Relaxed structures from a DFT study of the reaction CH3* + H* → CH4(g) (recombinative desorption) at the two atoms of one dimer (Ge-CH3 and Ge-H) on otherwise Cl-covered Si(001)-2×1

They can include metastable forms, forms that only their symmetry keeps from distorting, and reference structures, such as a clean host or a free molecule. Many lattices were held, and may come from another functional. Learned potentials proposed many of the starting structures, and made any amorphous part.

A slab (1 C, 14 Cl, 2 Ge, 36 H and 110 Si atoms), relaxed in r2SCAN+rVV10 with the first 64 atoms held:
163
Lattice="15.3748 0 0 0 15.3748 0 0 0 25" pbc="T T F"
H 1.922 0.789 6
H 5.766 0.789 6
H 9.609 0.789 6
H 13.453 0.789 6
H 1.922 3.055 6
H 5.766 3.055 6
H 9.609 3.055 6
H 13.453 3.055 6
H 1.922 4.633 6
H 5.766 4.633 6
H 9.609 4.633 6
H 13.453 4.633 6
H 1.922 6.899 6
H 5.766 6.899 6
H 9.609 6.899 6
H 13.453 6.899 6
H 1.922 8.476 6
H 5.766 8.476 6
H 9.609 8.476 6
H 13.453 8.476 6
H 1.922 10.742 6
H 5.766 10.742 6
H 9.609 10.742 6
H 13.453 10.742 6
H 1.922 12.32 6
H 5.766 12.32 6
H 9.609 12.32 6
H 13.453 12.32 6
H 1.922 14.586 6
H 5.766 14.586 6
H 9.609 14.586 6
H 13.453 14.586 6
Si 1.922 1.922 6.968
Si 5.766 1.922 6.968
Si 9.609 1.922 6.968
Si 13.453 1.922 6.968
Si 1.922 5.766 6.968
Si 5.766 5.766 6.968
Si 9.609 5.766 6.968
Si 13.453 5.766 6.968
Si 1.922 9.609 6.968
Si 5.766 9.609 6.968
Si 9.609 9.609 6.968
Si 13.453 9.609 6.968
Si 1.922 13.453 6.968
Si 5.766 13.453 6.968
Si 9.609 13.453 6.968
Si 13.453 13.453 6.968
Si 0 1.922 8.327
Si 3.844 1.922 8.327
Si 7.687 1.922 8.327
Si 11.531 1.922 8.327
Si 0 5.766 8.327
Si 3.844 5.766 8.327
Si 7.687 5.766 8.327
Si 11.531 5.766 8.327
Si 0 9.609 8.327
Si 3.844 9.609 8.327
Si 7.687 9.609 8.327
Si 11.531 9.609 8.327
Si 0 13.453 8.327
Si 3.844 13.453 8.327
Si 7.687 13.453 8.327
Si 11.531 13.453 8.327
Si 3.875 0 9.681
Si 7.658 0 9.683
Si 11.562 0 9.682
Si 15.344 0 9.682
Si 3.876 3.844 9.682
Si 7.657 3.843 9.682
Si 11.559 3.843 9.681
Si 15.344 3.843 9.681
Si 3.878 7.687 9.683
Si 7.659 7.687 9.684
Si 11.559 7.687 9.683
Si 15.343 7.687 9.682
Si 3.877 11.531 9.682
Si 7.657 11.532 9.682
Si 11.56 11.532 9.681
Si 15.344 11.532 9.681
Si 1.922 0 10.958
Si 9.611 0 10.961
Si 1.923 3.843 10.957
Si 9.608 3.845 10.96
Si 1.923 7.688 10.956
Si 9.609 7.687 10.967
Si 1.923 11.532 10.957
Si 9.609 11.529 10.961
Si 5.765 0 11.114
Si 13.453 0 11.115
Si 5.767 3.847 11.117
Si 13.452 3.841 11.111
Si 5.769 7.688 11.119
Si 13.451 7.687 11.114
Si 5.768 11.528 11.117
Si 13.452 11.534 11.111
Si 1.923 1.922 12.278
Si 9.611 1.923 12.28
Si 1.923 5.766 12.276
Si 9.608 5.763 12.284
Si 1.924 9.609 12.276
Si 9.608 9.612 12.284
Si 1.924 13.453 12.279
Si 9.613 13.452 12.281
Si 5.766 1.922 12.509
Si 13.452 1.921 12.51
Si 5.776 5.767 12.518
Si 13.448 5.761 12.505
Si 5.777 9.608 12.519
Si 13.448 9.614 12.505
Si 5.766 13.453 12.509
Si 13.453 13.453 12.511
Si 0.09 5.762 13.75
Si 0.09 9.613 13.748
Si 0.093 1.921 13.758
Si 3.752 1.922 13.759
Si 7.78 1.916 13.757
Si 11.44 1.919 13.764
Si 3.753 5.765 13.757
Si 7.79 5.768 13.772
Si 11.438 5.756 13.754
Si 3.753 9.609 13.758
Si 7.791 9.606 13.773
Si 11.438 9.618 13.755
Si 0.094 13.453 13.757
Si 3.752 13.454 13.76
Si 7.781 13.458 13.758
Si 11.441 13.456 13.765
Si 0.713 -0.001 14.969
Si 3.131 0.001 14.971
Si 8.4 0 14.969
Si 10.818 0.001 14.973
Si 0.712 3.844 14.967
Si 3.13 3.845 14.968
Si 8.399 3.837 14.959
Si 10.818 3.843 14.965
Si 0.698 7.688 14.956
Si 3.117 7.687 14.962
Ge 10.865 7.686 15.04
Si 0.712 11.53 14.966
Si 3.13 11.53 14.968
Si 8.4 11.537 14.959
Si 10.82 11.532 14.965
Ge 8.372 7.687 15.099
H 11.459 7.687 16.454
Cl 3.837 0.003 16.904
Cl 7.691 0 16.902
Cl 11.523 0.003 16.907
Cl 0.004 3.845 16.9
Cl 3.837 3.85 16.902
Cl 7.693 3.848 16.901
Cl 11.507 3.896 16.909
Cl 3.794 7.686 16.914
C 7.728 7.687 16.949
Cl 15.341 7.691 16.884
Cl 0.005 11.527 16.899
Cl 3.833 11.528 16.904
Cl 7.694 11.527 16.901
Cl 11.51 11.478 16.909
Cl 0.005 15.372 16.902
H 6.637 7.7 16.961
H 8.088 6.787 17.448
H 8.109 8.574 17.455

A slab (1 C, 14 Cl, 2 Ge, 36 H and 110 Si atoms), relaxed in r2SCAN+rVV10 with the first 64 atoms held:
163
Lattice="15.3748 0 0 0 15.3748 0 0 0 25" pbc="T T F"
H 1.922 0.789 6
H 5.766 0.789 6
H 9.609 0.789 6
H 13.453 0.789 6
H 1.922 3.055 6
H 5.766 3.055 6
H 9.609 3.055 6
H 13.453 3.055 6
H 1.922 4.633 6
H 5.766 4.633 6
H 9.609 4.633 6
H 13.453 4.633 6
H 1.922 6.899 6
H 5.766 6.899 6
H 9.609 6.899 6
H 13.453 6.899 6
H 1.922 8.476 6
H 5.766 8.476 6
H 9.609 8.476 6
H 13.453 8.476 6
H 1.922 10.742 6
H 5.766 10.742 6
H 9.609 10.742 6
H 13.453 10.742 6
H 1.922 12.32 6
H 5.766 12.32 6
H 9.609 12.32 6
H 13.453 12.32 6
H 1.922 14.586 6
H 5.766 14.586 6
H 9.609 14.586 6
H 13.453 14.586 6
Si 1.922 1.922 6.968
Si 5.766 1.922 6.968
Si 9.609 1.922 6.968
Si 13.453 1.922 6.968
Si 1.922 5.766 6.968
Si 5.766 5.766 6.968
Si 9.609 5.766 6.968
Si 13.453 5.766 6.968
Si 1.922 9.609 6.968
Si 5.766 9.609 6.968
Si 9.609 9.609 6.968
Si 13.453 9.609 6.968
Si 1.922 13.453 6.968
Si 5.766 13.453 6.968
Si 9.609 13.453 6.968
Si 13.453 13.453 6.968
Si 0 1.922 8.327
Si 3.844 1.922 8.327
Si 7.687 1.922 8.327
Si 11.531 1.922 8.327
Si 0 5.766 8.327
Si 3.844 5.766 8.327
Si 7.687 5.766 8.327
Si 11.531 5.766 8.327
Si 0 9.609 8.327
Si 3.844 9.609 8.327
Si 7.687 9.609 8.327
Si 11.531 9.609 8.327
Si 0 13.453 8.327
Si 3.844 13.453 8.327
Si 7.687 13.453 8.327
Si 11.531 13.453 8.327
Si 3.875 0 9.681
Si 7.658 0 9.682
Si 11.562 0 9.681
Si 15.344 0 9.682
Si 3.877 3.844 9.682
Si 7.656 3.843 9.681
Si 11.56 3.843 9.681
Si 15.345 3.843 9.681
Si 3.878 7.687 9.683
Si 7.659 7.687 9.684
Si 11.558 7.687 9.683
Si 15.343 7.687 9.682
Si 3.877 11.531 9.682
Si 7.656 11.532 9.681
Si 11.56 11.532 9.681
Si 15.345 11.532 9.681
Si 1.923 0 10.958
Si 9.611 0 10.961
Si 1.924 3.844 10.957
Si 9.607 3.845 10.959
Si 1.923 7.688 10.956
Si 9.608 7.688 10.967
Si 1.924 11.531 10.957
Si 9.607 11.529 10.959
Si 5.766 0 11.113
Si 13.453 0 11.114
Si 5.768 3.847 11.117
Si 13.453 3.841 11.11
Si 5.77 7.688 11.119
Si 13.451 7.688 11.114
Si 5.768 11.528 11.117
Si 13.453 11.533 11.11
Si 1.923 1.922 12.278
Si 9.612 1.924 12.28
Si 1.925 5.766 12.277
Si 9.608 5.762 12.283
Si 1.925 9.609 12.277
Si 9.608 9.613 12.284
Si 1.923 13.453 12.278
Si 9.612 13.451 12.28
Si 5.767 1.922 12.508
Si 13.453 1.922 12.509
Si 5.778 5.767 12.518
Si 13.447 5.761 12.504
Si 5.778 9.607 12.519
Si 13.447 9.614 12.504
Si 5.767 13.453 12.508
Si 13.453 13.453 12.509
Si 0.089 5.762 13.748
Si 0.089 9.613 13.749
Si 0.094 1.921 13.757
Si 3.752 1.922 13.757
Si 7.781 1.917 13.758
Si 11.441 1.92 13.763
Si 3.755 5.766 13.759
Si 7.792 5.768 13.773
Si 11.437 5.756 13.753
Si 3.755 9.609 13.759
Si 7.792 9.607 13.774
Si 11.438 9.619 13.754
Si 0.094 13.453 13.757
Si 3.752 13.453 13.758
Si 7.781 13.458 13.758
Si 11.441 13.455 13.763
Si 0.713 0 14.968
Si 3.132 0 14.969
Si 8.402 0 14.969
Si 10.82 0 14.97
Si 0.712 3.845 14.965
Si 3.131 3.844 14.967
Si 8.401 3.837 14.961
Si 10.82 3.842 14.966
Si 0.698 7.687 14.955
Si 3.116 7.687 14.964
Ge 10.873 7.687 15.04
Si 0.712 11.53 14.966
Si 3.131 11.531 14.967
Si 8.402 11.538 14.961
Si 10.821 11.533 14.966
Ge 8.378 7.687 15.1
H 11.473 7.687 16.451
Cl 0.009 0 16.902
Cl 3.836 0.001 16.903
Cl 7.694 0 16.902
Cl 11.525 0 16.904
Cl 0.01 3.846 16.9
Cl 3.832 3.842 16.903
Cl 7.694 3.846 16.902
Cl 11.51 3.895 16.91
Cl 3.785 7.688 16.918
H 6.616 7.675 16.935
C 7.707 7.685 16.941
Cl 15.353 7.686 16.887
Cl 0.009 11.53 16.901
Cl 3.83 11.534 16.904
Cl 7.695 11.529 16.903
Cl 11.511 11.481 16.91
H 8.06 8.583 17.449
H 8.077 6.797 17.453

A slab (1 C, 14 Cl, 2 Ge, 36 H and 110 Si atoms), relaxed in r2SCAN+rVV10 with the first 64 atoms held:
163
Lattice="15.3748 0 0 0 15.3748 0 0 0 25" pbc="T T F"
H 1.922 0.789 6
H 5.766 0.789 6
H 9.609 0.789 6
H 13.453 0.789 6
H 1.922 3.055 6
H 5.766 3.055 6
H 9.609 3.055 6
H 13.453 3.055 6
H 1.922 4.633 6
H 5.766 4.633 6
H 9.609 4.633 6
H 13.453 4.633 6
H 1.922 6.899 6
H 5.766 6.899 6
H 9.609 6.899 6
H 13.453 6.899 6
H 1.922 8.476 6
H 5.766 8.476 6
H 9.609 8.476 6
H 13.453 8.476 6
H 1.922 10.742 6
H 5.766 10.742 6
H 9.609 10.742 6
H 13.453 10.742 6
H 1.922 12.32 6
H 5.766 12.32 6
H 9.609 12.32 6
H 13.453 12.32 6
H 1.922 14.586 6
H 5.766 14.586 6
H 9.609 14.586 6
H 13.453 14.586 6
Si 1.922 1.922 6.968
Si 5.766 1.922 6.968
Si 9.609 1.922 6.968
Si 13.453 1.922 6.968
Si 1.922 5.766 6.968
Si 5.766 5.766 6.968
Si 9.609 5.766 6.968
Si 13.453 5.766 6.968
Si 1.922 9.609 6.968
Si 5.766 9.609 6.968
Si 9.609 9.609 6.968
Si 13.453 9.609 6.968
Si 1.922 13.453 6.968
Si 5.766 13.453 6.968
Si 9.609 13.453 6.968
Si 13.453 13.453 6.968
Si 0 1.922 8.327
Si 3.844 1.922 8.327
Si 7.687 1.922 8.327
Si 11.531 1.922 8.327
Si 0 5.766 8.327
Si 3.844 5.766 8.327
Si 7.687 5.766 8.327
Si 11.531 5.766 8.327
Si 0 9.609 8.327
Si 3.844 9.609 8.327
Si 7.687 9.609 8.327
Si 11.531 9.609 8.327
Si 0 13.453 8.327
Si 3.844 13.453 8.327
Si 7.687 13.453 8.327
Si 11.531 13.453 8.327
Si 3.876 0 9.683
Si 7.659 0 9.682
Si 11.563 0 9.682
Si 15.345 0 9.681
Si 3.874 3.843 9.681
Si 7.658 3.844 9.682
Si 11.563 3.843 9.682
Si 15.34 3.844 9.682
Si 3.873 7.687 9.682
Si 7.662 7.688 9.681
Si 11.564 7.688 9.683
Si 15.338 7.687 9.682
Si 3.874 11.531 9.681
Si 7.658 11.531 9.682
Si 11.562 11.531 9.682
Si 15.34 11.531 9.682
Si 1.922 0 10.958
Si 9.611 0 10.961
Si 1.92 3.844 10.956
Si 9.61 3.843 10.96
Si 1.919 7.687 10.956
Si 9.61 7.688 10.963
Si 1.92 11.531 10.957
Si 9.609 11.53 10.962
Si 5.768 0 11.116
Si 13.455 0 11.114
Si 5.766 3.842 11.113
Si 13.45 3.85 11.118
Si 5.769 7.688 11.109
Si 13.452 7.687 11.122
Si 5.766 11.533 11.113
Si 13.45 11.525 11.119
Si 1.922 1.923 12.278
Si 9.615 1.923 12.281
Si 1.917 5.766 12.276
Si 9.647 5.767 12.285
Si 1.916 9.609 12.277
Si 9.645 9.607 12.289
Si 1.922 13.452 12.278
Si 9.615 13.452 12.281
Si 5.769 1.922 12.513
Si 13.453 1.923 12.506
Si 5.759 5.769 12.504
Si 13.426 5.767 12.521
Si 5.758 9.606 12.505
Si 13.426 9.608 12.521
Si 5.769 13.453 12.513
Si 13.453 13.452 12.506
Si 7.777 5.723 13.743
Si 0.081 5.764 13.748
Si 0.08 9.61 13.749
Si 7.773 9.653 13.749
Si 0.092 1.923 13.757
Si 3.752 1.922 13.757
Si 7.786 1.92 13.762
Si 11.444 1.926 13.762
Si 3.745 5.767 13.759
Si 11.432 5.846 13.809
Si 11.432 9.53 13.811
Si 3.745 9.608 13.759
Si 11.444 13.45 13.762
Si 0.092 13.452 13.757
Si 3.751 13.453 13.758
Si 7.785 13.457 13.762
Ge 8.741 7.688 14.703
Si 10.854 3.871 14.949
Si 0.711 0 14.967
Si 3.13 0 14.969
Si 8.408 0.001 14.971
Si 10.827 0.001 14.969
Si 0.71 3.848 14.965
Si 3.13 3.843 14.967
Si 8.436 3.833 14.967
Si 0.694 7.687 14.958
Si 3.113 7.687 14.967
Si 0.71 11.528 14.966
Si 3.129 11.532 14.967
Si 8.436 11.545 14.969
Si 10.854 11.506 14.95
Ge 11.134 7.687 15.445
H 6.959 7.564 16.603
Cl 0.007 0.001 16.901
Cl 3.835 0.001 16.902
Cl 7.697 0.001 16.904
Cl 11.525 0 16.906
Cl 0.014 3.846 16.902
Cl 3.839 3.847 16.901
Cl 7.721 3.887 16.901
Cl 11.534 3.866 16.898
Cl 3.8 7.688 16.911
Cl 15.343 7.686 16.887
Cl 0.012 11.53 16.902
Cl 3.839 11.528 16.901
Cl 7.724 11.498 16.904
Cl 11.534 11.512 16.898
C 7.319 7.654 17.635
H 8.409 7.627 17.681
H 6.961 8.601 18.038
H 6.914 6.814 18.199
